Relaxed structures from a DFT study of these cases:
- an O vacancy with added H near the interface of La-doped HfO2/SiO2 on Si(001)
- an O vacancy near the interface of La-doped HfO2/SiO2 on Si(001)

They can include metastable forms and reference structures, such as a clean host or a free molecule. Learned potentials proposed many of the starting structures, and made any amorphous part.

A periodic cell (H5Hf29La4O128Si122, charge -1), relaxed in HSE06:
288
Lattice="10.8885 0 0 0 10.8885 0 -0.2157 0.2866 38.3443" pbc="T T T"
Si 7.35 1.515 0.23
Si 3.592 9.486 0.288
Si 4.458 4.416 0.382
Si 6.591 6.725 0.403
Si 9.28 3.966 0.505
Si 1.659 7.048 0.534
Si 9.957 10.047 0.568
Si 0.702 0.95 0.656
Si 5.552 2.665 1.501
Si 5.369 8.378 1.551
Si 0.033 8.251 1.732
Si 2.545 0.05 1.783
Si 2.848 5.488 1.778
Si 8.106 5.545 1.759
Si 8.279 0.118 1.864
Si 10.789 2.781 1.854
Si 4.068 1.447 2.94
Si 6.766 4.088 3.042
Si 9.509 6.903 3.05
Si 6.76 9.629 3.006
Si 1.377 4.158 3.063
Si 4.126 6.968 3.07
Si 1.31 9.572 3.206
Si 9.482 1.506 3.293
Si 5.396 0.098 4.364
Si 2.735 2.786 4.389
Si -0.01 5.535 4.399
Si 5.441 5.524 4.387
Si 8.119 8.255 4.385
Si 10.861 0.082 4.529
Si 8.079 2.848 4.539
Si 2.717 8.225 4.481
Si 4.053 4.182 5.749
Si 1.377 1.448 5.81
Si 6.715 1.436 5.806
Si 9.51 4.207 5.798
Si 1.328 6.873 5.8
Si 6.802 6.871 5.767
Si 4.072 9.627 5.778
Si 9.46 9.598 5.793
Si 8.108 0.073 7.131
Si -0.028 2.818 7.128
Si 5.377 2.823 7.143
Si 2.688 5.508 7.131
Si 5.425 8.243 7.112
Si 10.846 8.252 7.135
Si 2.718 0.076 7.162
Si 8.156 5.548 7.162
Si 9.477 1.444 8.468
Si 4.037 1.462 8.518
Si 1.323 4.167 8.493
Si 6.769 4.168 8.489
Si 4.051 6.885 8.471
Si 9.503 6.913 8.514
Si 1.327 9.604 8.501
Si 6.764 9.607 8.49
Si -0.026 0.117 9.83
Si 5.426 0.104 9.838
Si 8.094 2.77 9.843
Si -0.019 5.543 9.84
Si 5.403 5.531 9.841
Si 2.688 8.221 9.85
Si 8.123 8.264 9.848
Si 2.646 2.798 9.858
Si 9.495 4.142 11.121
Si 4.023 4.152 11.178
Si 1.344 6.856 11.243
Si 6.767 6.893 11.197
Si 4.059 9.629 11.15
Si 9.477 9.665 11.157
Si 6.725 1.448 11.275
Si 1.299 1.464 11.254
Si 8.124 5.444 12.463
Si -0.05 8.304 12.471
Si 5.411 8.299 12.519
Si 2.728 10.974 12.532
Si 8.157 0.105 12.587
Si 5.274 2.795 12.616
Si 10.795 2.86 12.583
Si 2.694 5.432 12.609
Si 9.506 6.844 13.716
Si 4.066 6.9 13.835
Si 1.315 9.661 13.831
Si 6.711 4.165 13.864
Si 6.782 9.632 13.921
Si 9.448 1.526 13.98
Si 3.914 1.438 14.081
Si 1.319 4.071 14.053
Si 7.951 7.928 15.048
Si 0.335 0.487 15.079
Si 0.245 5.868 15.098
Si 2.494 8.077 15.089
Si 5.647 5.801 15.161
Si 5.629 0.314 15.259
Si 7.778 2.637 15.284
Si 2.001 2.19 15.431
O 1.367 6.978 15.52
O 6.812 6.887 15.595
O 6.713 1.46 15.712
O 8.888 8.389 16.3
H 5.046 5.235 16.393
H -0.081 10.864 16.399
O 10.467 5.459 16.516
O 3.184 8.628 16.452
O 8.205 3.454 16.626
O 5.057 10.492 16.607
O 2.043 2.376 17.089
Si 3.801 9.809 17.357
O 2.657 10.874 17.655
Si 8.905 8.34 17.903
Si 10.498 5.653 18.103
Si 8.109 3.984 18.153
Si 1.93 1.273 18.332
O 7.207 5.323 18.315
O 7.423 7.993 18.423
O 9.44 9.77 18.363
O 9.867 7.128 18.501
O 0.373 0.839 18.584
O 9.592 4.433 18.646
O 1.087 5.631 18.73
O 4.325 9.184 18.742
O 7.492 2.787 19.019
Si 6.801 6.664 19.143
O 5.186 6.758 19.058
Si 10.287 10.707 19.388
O 2.591 1.685 19.732
Si 4.256 7.895 19.741
O 5.626 1.04 19.885
O 2.772 7.273 19.948
O 3.254 4.747 19.973
Si 2.054 5.814 20.019
Si 6.524 2.313 20.227
O 0.29 9.59 20.195
O 9.301 0.581 20.368
O 5.619 3.652 20.553
O 7.303 6.702 20.671
O 2.844 9.934 20.794
O 5.049 8.502 21.032
Hf 4.702 10.654 21.113
O 0.616 3.086 21.206
Si 4.28 4.371 21.173
O 1.09 5.658 21.335
La 9.937 7.431 21.436
Si 1.389 9.803 21.415
O 9.532 5.024 21.484
O 7.404 2.132 21.578
O 8.467 9.154 21.625
Hf 2.173 1.981 21.733
Si 0.071 4.406 21.903
O 4.932 5.627 21.954
Hf 8.3 0.272 22.055
O 1.022 0.294 22.194
O 3.472 3.472 22.204
O 6.34 10.383 22.229
La 7.345 4.657 22.305
Hf 6.748 8.302 22.329
O 1.113 8.528 22.317
O 3.865 0.849 22.501
O 7.794 6.75 23.104
O 9.533 0.576 23.5
O -0.006 4.125 23.482
O 2.699 6.788 23.604
O 10.22 7.499 23.693
O 1.934 1.95 23.88
Hf 4.486 6.187 23.92
O 5.351 7.93 23.891
O 6.019 4.686 24.257
Hf 1.199 7.854 24.32
O 7.562 9.08 24.25
Hf 0.409 0.751 24.397
O 5.723 1.862 24.395
Hf 3.839 1.321 24.582
Hf 8.645 7.438 24.906
O 1.304 9.919 24.893
O 4.362 10.34 25.164
O 0.796 6.021 25.307
Hf 10.743 4.271 25.459
O 9.005 5.445 25.453
Hf 6.014 9.174 25.561
O 10.46 2.076 25.748
Hf 5.987 3.308 25.699
O 4.105 5.897 25.875
O 4.049 2.866 26.108
O 2.106 7.927 26.21
O 6.993 7.32 26.346
O 9.658 8.415 26.303
O 2.51 0.844 26.377
O 7.851 3.063 26.446
Hf 2.889 9.719 26.623
O 1.484 4.082 26.747
Hf 2.261 5.984 26.744
O 4.608 8.433 26.862
O 7.071 10.095 27.061
H 5.615 1.42 27.166
O 6.19 4.863 27.209
Hf 8.161 5.203 27.303
Hf 9.264 2.031 27.502
O 9.947 4.099 27.493
Hf 5.254 6.633 27.524
Hf 3.606 1.812 27.813
O 9.752 10.956 27.807
Hf 8.832 9.085 27.94
O 4.119 10.628 28.141
O 0.923 6.197 28.33
O 3.58 5.943 28.401
O 1.705 9.518 28.44
O 8.704 6.806 28.527
Hf 0.863 4.03 28.709
Hf 6.199 11.028 28.726
O -0.029 2.131 28.819
O 2.66 3.18 28.931
O 7.625 1.637 28.964
O 7.949 4.402 29.176
O 5.051 1.832 29.416
O 10.248 9.148 29.444
Hf 0.346 11.054 29.389
O 5.659 7.071 29.497
O 7.524 9.529 29.529
O 2.256 0.83 29.585
Hf 0.983 7.785 29.598
Hf 3.215 9.945 30.032
Hf 6.655 3.166 30.126
O 5.091 4.348 30.171
O 2.967 7.846 30.153
Hf 8.876 5.872 30.336
O 5.212 9.985 30.299
O 10.459 4.453 30.442
O 1.962 5.128 30.53
Hf 3.993 6.006 30.482
O 10.552 6.984 30.838
Hf 6.404 8.434 30.858
La 3.513 2.467 31.127
O 1.271 9.404 31.151
O 10.647 0.718 31.314
O 7.975 7.306 31.318
Si 0.791 4.627 31.519
O 7.717 4.35 31.643
O 5.967 2.183 31.842
O 1.129 3.004 31.845
O 3.274 10.902 31.869
O 5.007 7.299 31.988
La 9.65 8.95 32.015
Si -0.039 1.936 32.346
O 3.651 4.785 32.316
O 9.481 2.72 32.489
O 7.19 9.595 32.591
O 0.489 5.33 32.9
Si 8.367 3.759 33.004
Hf 2.183 9.755 33.058
Si 6.028 2.167 33.456
Si 4.52 7.523 33.538
O 2.981 8.001 33.45
O 9.868 7.447 33.595
O 0.442 1.534 33.85
O 7.397 2.871 33.943
Si 4.064 4.641 33.852
O 8.979 4.957 33.863
Si 10.254 5.965 33.909
O 0.253 9.929 33.856
O 5.891 0.632 33.975
O 4.865 3.196 33.978
Si 6.441 9.962 33.98
O 5.349 8.763 34.198
O 4.732 6.08 34.297
O 2.999 10.737 34.595
Si 0.014 0.304 34.845
O 2.821 4.363 34.859
O 7.366 9.902 35.333
O 9.399 0.589 35.386
O 0.017 5.825 35.356
Si 2.625 0.422 36.022
O 2.843 2.018 36.148
O 0.999 11.065 36.13
Si 2.626 3.6 36.26
Si 8.232 10.825 36.327
O 1.166 3.993 36.84
Si 0.218 5.304 36.822
O 7.244 0.984 37.132
O 3.484 10.594 37.222
O 3.702 4.136 37.323
O 9.715 4.914 37.525
H 7.037 7.551 37.534
O 9.036 9.967 37.457
O 0.851 6.55 37.61
H 0.824 1.785 37.688
O 8.014 3.139 38.295
O 5.289 5.871 38.29
O 2.454 8.471 38.29
